Relaxed surfaces of Zn4MgO5 (Cmc21)

Miller indices refer to the conventional cell with roughly a = 3.2 Å, b = 28.1 Å, c = 5.2 Å. A slab's termination, or an adsorbate's site, needn't be the most stable one. Unless it was free, the lattice is the bulk crystal's, which may come from another functional.

A (010) slab (2 Mg, 10 O and 8 Zn atoms), relaxed in r2SCAN with the first 8 atoms held:
20
Lattice="3.2477 0 0 0 5.1882 0 0 0 26.4722" pbc="T T F"
O 0 0.619 10.896
Mg 0 2.595 10.888
O 0 3.201 12.76
Zn 0 5.181 12.771
O 1.624 0.617 13.699
Zn 1.624 2.602 13.708
Zn 1.624 0.008 15.569
O 1.624 3.211 15.577
O 0 3.179 7.201
Zn 0 5 7.49
Zn 1.624 2.591 8.02
O 1.624 0.613 8.11
O 1.624 3.189 9.984
Zn 1.624 5.142 10.02
O 0 0.594 16.511
Zn 0 2.556 16.453
O 0 3.221 18.358
Mg 0 5.175 18.449
Zn 1.624 2.408 18.98
O 1.624 0.597 19.228

A (010) slab (2 Mg, 10 O and 8 Zn atoms), relaxed in r2SCAN:
20
Lattice="3.2477 0 0 0 5.1882 0 0 0 26.477" pbc="T T F"
O 0 3.194 7.177
Zn 0 5.017 7.466
Zn 1.624 2.598 8
O 1.624 0.615 8.122
Mg 1.624 0.019 10.039
O 1.624 3.237 9.951
O 0 0.636 10.91
Zn 0 2.619 10.871
Zn 0 0.042 12.795
O 0 3.247 12.756
O 1.624 0.652 13.721
Zn 1.624 2.636 13.682
Zn 1.624 0.024 15.606
O 1.624 3.23 15.567
Mg 0 2.613 16.438
O 0 0.643 16.526
O 0 3.209 18.355
Zn 0 0.003 18.477
Zn 1.624 2.423 19.011
O 1.624 0.599 19.3

A (150) slab (8 Mg, 40 O and 32 Zn atoms), relaxed in r2SCAN:
80
Lattice="5.1882 0 0 0 16.1998 0 0 0 23.6997" pbc="T T F"
O 0.626 1.614 7.19
O 0.613 4.873 7.22
O 0.614 8.105 7.196
O 0.615 11.362 7.178
O 0.632 14.58 7.182
Mg 2.505 14.584 7.322
Zn 2.438 1.627 7.547
Zn 2.425 4.858 7.522
Zn 2.423 8.114 7.512
Zn 2.432 11.343 7.508
Zn 0.03 3.236 8.002
Mg 5.182 6.495 8.019
Zn 0.024 9.734 7.98
Zn 0.014 12.98 8.018
Zn 0.026 16.19 8.009
O 3.246 3.249 8.146
O 3.231 6.491 8.132
O 3.24 9.729 8.133
O 3.211 12.979 8.117
O 3.23 16.184 8.104
O 0.615 6.479 9.94
O 0.638 3.249 9.973
O 0.639 9.727 9.952
O 0.649 12.961 9.969
Mg 2.62 12.968 10.02
O 0.65 16.197 9.958
Zn 2.619 16.191 10.034
Zn 2.596 3.24 10.064
Zn 2.575 6.49 10.054
Zn 2.606 9.732 10.055
Zn 0.048 1.614 10.871
O 3.249 1.614 10.927
Mg 0.026 4.869 10.881
O 3.24 4.873 10.935
Zn 0.034 8.106 10.862
O 3.235 8.105 10.941
Zn 0.016 11.342 10.869
O 3.224 11.355 10.943
Zn 0.034 14.586 10.882
O 3.242 14.574 10.931
O 0.648 1.625 12.769
Zn 2.628 1.614 12.818
O 0.629 4.845 12.757
Zn 2.61 4.858 12.831
O 0.641 8.095 12.759
Zn 2.628 8.094 12.838
O 0.646 11.327 12.765
Mg 2.62 11.331 12.819
O 0.655 14.585 12.772
Zn 2.642 14.586 12.829
Zn 0.012 6.468 13.644
Zn 5.17 9.71 13.646
Zn 0.002 12.96 13.635
Zn 0.025 0.009 13.666
O 3.244 0.003 13.742
Mg 0.026 3.232 13.679
O 3.243 3.238 13.731
O 3.233 6.473 13.748
O 3.232 12.95 13.727
O 3.21 9.721 13.76
O 0.636 0.016 15.595
O 0.617 3.221 15.583
O 0.646 6.471 15.567
O 0.637 9.709 15.567
O 0.652 12.951 15.554
Zn 2.62 0.01 15.691
Zn 2.609 3.219 15.682
Zn 2.618 6.466 15.72
Mg 2.588 9.704 15.681
Zn 2.624 12.964 15.698
Zn 5.026 4.857 16.192
Zn 5.017 8.086 16.188
Zn 5.019 11.341 16.178
Zn 5.032 14.573 16.153
Mg 5.099 1.616 16.378
O 3.226 1.62 16.518
O 3.209 4.837 16.521
O 3.208 8.095 16.504
O 3.208 11.327 16.48
O 3.22 14.586 16.51

A (170) slab (10 Mg, 50 O and 40 Zn atoms), relaxed in r2SCAN:
100
Lattice="5.1882 0 0 0 18.0477 0 0 0 27.103" pbc="T T F"
O 0.622 15.638 7.192
Zn 2.446 15.51 7.482
O 0.62 0.841 7.655
O 3.229 13.869 7.927
Zn 2.436 0.782 7.959
Zn 5.07 14.148 8.04
O 0.621 4.102 8.167
Mg 5.186 17.17 8.21
O 3.221 17.114 8.301
Zn 2.447 4.026 8.468
Zn 0.032 2.351 8.658
O 0.631 7.324 8.692
O 3.24 2.315 8.789
Mg 2.508 7.3 8.819
Zn 0.018 5.591 9.22
O 0.632 10.548 9.247
O 3.209 5.572 9.305
Zn 2.454 10.488 9.588
Zn 2.59 13.644 9.745
Zn 0.03 8.792 9.756
O 3.23 8.76 9.844
O 0.622 13.699 9.776
O 0.603 16.865 10.119
Zn 2.572 16.847 10.208
Zn 0.021 11.931 10.414
O 3.24 11.96 10.502
O 0.637 2.04 10.609
Zn 2.606 2.03 10.693
O 3.223 15.141 10.92
Mg 0.012 15.178 10.924
O 0.645 5.273 11.149
Mg 2.617 5.27 11.186
Zn 0.034 0.302 11.28
O 3.228 0.281 11.323
Zn 0.018 3.512 11.747
O 0.644 8.498 11.689
O 3.221 3.516 11.8
Zn 2.617 8.477 11.759
Zn 0.033 6.738 12.305
O 3.236 6.717 12.343
O 0.63 11.705 12.303
Zn 2.6 11.695 12.364
O 0.62 14.885 12.761
Zn 2.595 14.883 12.781
Zn 0.038 9.92 12.887
O 3.239 9.92 12.927
O 0.63 0.018 13.156
Zn 2.614 0.008 13.186
Mg 0.021 13.159 13.461
O 3.238 13.16 13.49
O 0.644 3.204 13.613
Mg 2.615 3.205 13.642
O 3.224 16.347 13.947
Zn 0.02 16.357 13.917
O 0.645 6.444 14.176
Zn 2.632 6.445 14.216
Zn 0.001 1.482 14.322
O 3.214 1.48 14.342
Zn 0.005 4.67 14.739
O 3.224 4.659 14.8
O 0.642 9.647 14.76
Zn 2.627 9.626 14.798
Zn 0.023 7.887 15.344
O 0.627 12.849 15.303
O 3.238 7.866 15.414
Zn 2.612 12.853 15.356
O 0.634 16.083 15.78
Zn 2.628 16.062 15.823
Mg 0.023 11.094 15.917
O 3.239 11.091 15.954
O 0.629 1.223 16.183
Mg 2.606 1.186 16.179
Zn 0.012 14.334 16.41
O 3.231 14.324 16.494
O 0.646 4.404 16.601
Zn 2.616 4.433 16.689
Zn 5.166 17.565 16.895
O 3.197 17.547 16.984
O 3.216 2.665 17.327
O 0.636 7.604 17.259
Zn 2.624 7.573 17.347
Zn 5.184 2.721 17.358
Zn 5.048 5.877 17.515
O 0.615 10.793 17.798
O 3.226 5.816 17.856
Zn 2.613 10.773 17.883
Mg 5.102 9.064 18.284
O 0.646 14.049 18.313
O 3.225 9.041 18.411
Zn 2.626 14.014 18.445
Zn 5.041 12.338 18.635
O 0.627 17.298 18.802
O 3.215 12.263 18.936
Mg 2.592 17.242 18.893
Zn 2.476 2.216 19.063
Zn 5.03 15.582 19.144
O 0.635 2.495 19.176
O 3.214 15.523 19.448
Zn 5.04 0.855 19.621
O 3.217 0.726 19.911

A (130) slab (8 Mg, 40 O and 32 Zn atoms), relaxed in r2SCAN:
80
Lattice="5.1882 0 0 0 14.8405 0 0 0 26.5974" pbc="T T F"
O 0.622 6.118 7.174
Zn 2.445 6.264 7.47
O 0.619 2.875 7.809
O 3.223 7.933 7.836
Zn 5.06 7.626 7.977
Zn 2.44 2.945 8.095
Mg 5.185 4.627 8.246
O 3.219 4.687 8.334
O 0.636 14.481 8.432
Zn 2.456 14.571 8.76
Zn 0.037 1.4 8.873
O 3.245 1.456 8.995
O 0.646 11.276 9.048
Mg 2.529 11.311 9.163
Zn 0.037 13.03 9.529
O 3.235 13.05 9.61
O 0.631 8.168 9.673
Zn 2.603 8.211 9.661
O 0.602 4.979 10.146
Zn 2.57 5.014 10.234
O 3.219 9.942 10.319
Zn 0.011 9.953 10.268
O 0.632 1.781 10.812
Zn 2.594 1.787 10.889
Zn 0.02 6.714 10.863
O 3.222 6.75 10.861
Mg 0.02 3.557 11.368
O 3.229 3.573 11.4
O 0.646 13.397 11.45
Zn 2.62 13.401 11.512
Zn 0.046 0.337 12
O 3.242 0.347 12.042
O 0.641 10.23 12.145
Mg 2.613 10.231 12.161
O 0.632 7.063 12.696
Zn 2.614 7.083 12.707
Zn 0.024 12.021 12.698
O 3.232 12.004 12.732
O 0.617 3.883 13.215
Zn 2.591 3.894 13.257
Zn 5.185 8.814 13.34
O 3.211 8.825 13.382
O 0.638 0.705 13.866
Zn 2.619 0.687 13.899
Zn 0.02 5.625 13.891
O 3.227 5.645 13.901
Mg 0.019 2.477 14.436
O 3.235 2.479 14.452
O 0.648 12.362 14.555
Zn 2.64 12.371 14.597
Zn 0.026 14.148 15.086
O 3.24 14.152 15.147
O 0.635 9.135 15.197
Mg 2.614 9.151 15.229
O 0.628 5.959 15.737
Zn 2.614 5.995 15.734
Zn 0 10.921 15.708
O 3.226 10.927 15.785
O 0.625 2.767 16.279
Zn 2.606 2.755 16.329
Zn 5.164 7.694 16.364
O 3.196 7.729 16.451
Zn 0.009 4.498 16.936
O 3.225 4.54 16.925
O 0.641 14.498 16.987
Zn 2.631 14.519 17.069
Mg 5.123 1.398 17.435
O 3.24 1.432 17.55
O 0.651 11.252 17.602
Zn 2.632 11.308 17.725
Zn 5.05 12.978 17.838
O 3.23 13.067 18.166
O 0.625 8.022 18.263
Mg 2.591 8.081 18.352
Zn 5.034 9.763 18.503
Zn 2.466 5.083 18.621
O 0.629 4.775 18.761
O 3.214 9.834 18.789
Zn 5.039 6.444 19.128
O 3.216 6.591 19.423
